Relaxed crystal structures

Na4MgIn(PO4)3 (R3c), relaxed in HSE06:
{"group": "R3c", "cell": {"a": 9.059, "c": 21.49}, "sites": [["Na", "6a", 0, 0, 0], ["Na", "18b", 0.007, 0.3693, 0.2499], ["Mg", "6a", 0, 0, 0.1464], ["In", "6a", 0, 0, 0.3475], ["P", "18b", 0.0007, 0.301, 0.7468], ["O", "18b", 0.0121, 0.1859, 0.4145], ["O", "18b", 0.0073, 0.2038, 0.6903], ["O", "18b", 0.1319, 0.4495, 0.4738], ["O", "18b", 0.1607, 0.4782, 0.748]]}

CuInO2 (R-3m), relaxed in HSE06:
{"group": "R-3m", "cell": {"a": 3.31, "c": 17.339}, "sites": [["Cu", "3a", 0, 0, 0], ["In", "3b", 0, 0, 0.5], ["O", "6c", 0, 0, 0.106]]}

NaInW2O8 (P2/c), relaxed in HSE06:
{"group": "P2/c", "cell": {"a": 10.119, "b": 5.853, "c": 5.035, "beta": 90.96}, "sites": [["Na", "2e", 0, 0.1846, 0.25], ["In", "2f", 0.5, 0.1848, 0.25], ["W", "4g", 0.2564, 0.3231, 0.753], ["O", "4g", 0.1427, 0.1336, 0.6245], ["O", "4g", 0.1679, 0.4071, 0.0583], ["O", "4g", 0.3666, 0.3934, 0.4488], ["O", "4g", 0.3832, 0.1266, 0.8956]]}

NaInW2O8 (P2/c), relaxed in PBE0:
{"group": "P2/c", "cell": {"a": 10.117, "b": 5.85, "c": 5.034, "beta": 90.95}, "sites": [["Na", "2e", 0, 0.1846, 0.25], ["In", "2f", 0.5, 0.1849, 0.25], ["W", "4g", 0.2564, 0.3229, 0.7531], ["O", "4g", 0.1427, 0.1333, 0.6243], ["O", "4g", 0.1679, 0.407, 0.0583], ["O", "4g", 0.3666, 0.3935, 0.4489], ["O", "4g", 0.3832, 0.1264, 0.8956]]}

In6WO12 (R-3), relaxed in HSE06:
{"group": "R-3", "cell": {"a": 9.507, "c": 8.934}, "sites": [["In", "18f", 0.0322, 0.2484, 0.644], ["W", "3a", 0, 0, 0], ["O", "18f", 0.0141, 0.1747, 0.8813], ["O", "18f", 0.0186, 0.2186, 0.3944]]}

AgIn5Te8 (P-42m), relaxed in HSE06:
{"group": "P-42m", "cell": {"a": 6.272, "c": 12.801}, "sites": [["Ag", "1a", 0, 0, 0], ["In", "1b", 0.5, 0.5, 0.5], ["In", "4m", 0, 0.5, 0.2461], ["Te", "4n", 0.227, 0.227, 0.3871], ["Te", "4n", 0.2691, 0.2691, 0.8831]]}

Na5InO4 (Pmmn), relaxed in HSE06:
{"group": "Pmmn", "origin": 2, "cell": {"a": 7.379, "b": 7.591, "c": 5.46}, "sites": [["Na", "2a", 0.25, 0.25, 0.1975], ["Na", "8g", 0.0104, 0.5553, 0.2555], ["In", "2b", 0.25, 0.75, 0.7788], ["O", "4e", 0.25, 0.5183, 0.9819], ["O", "4f", 0.5132, 0.25, 0.4215]]}
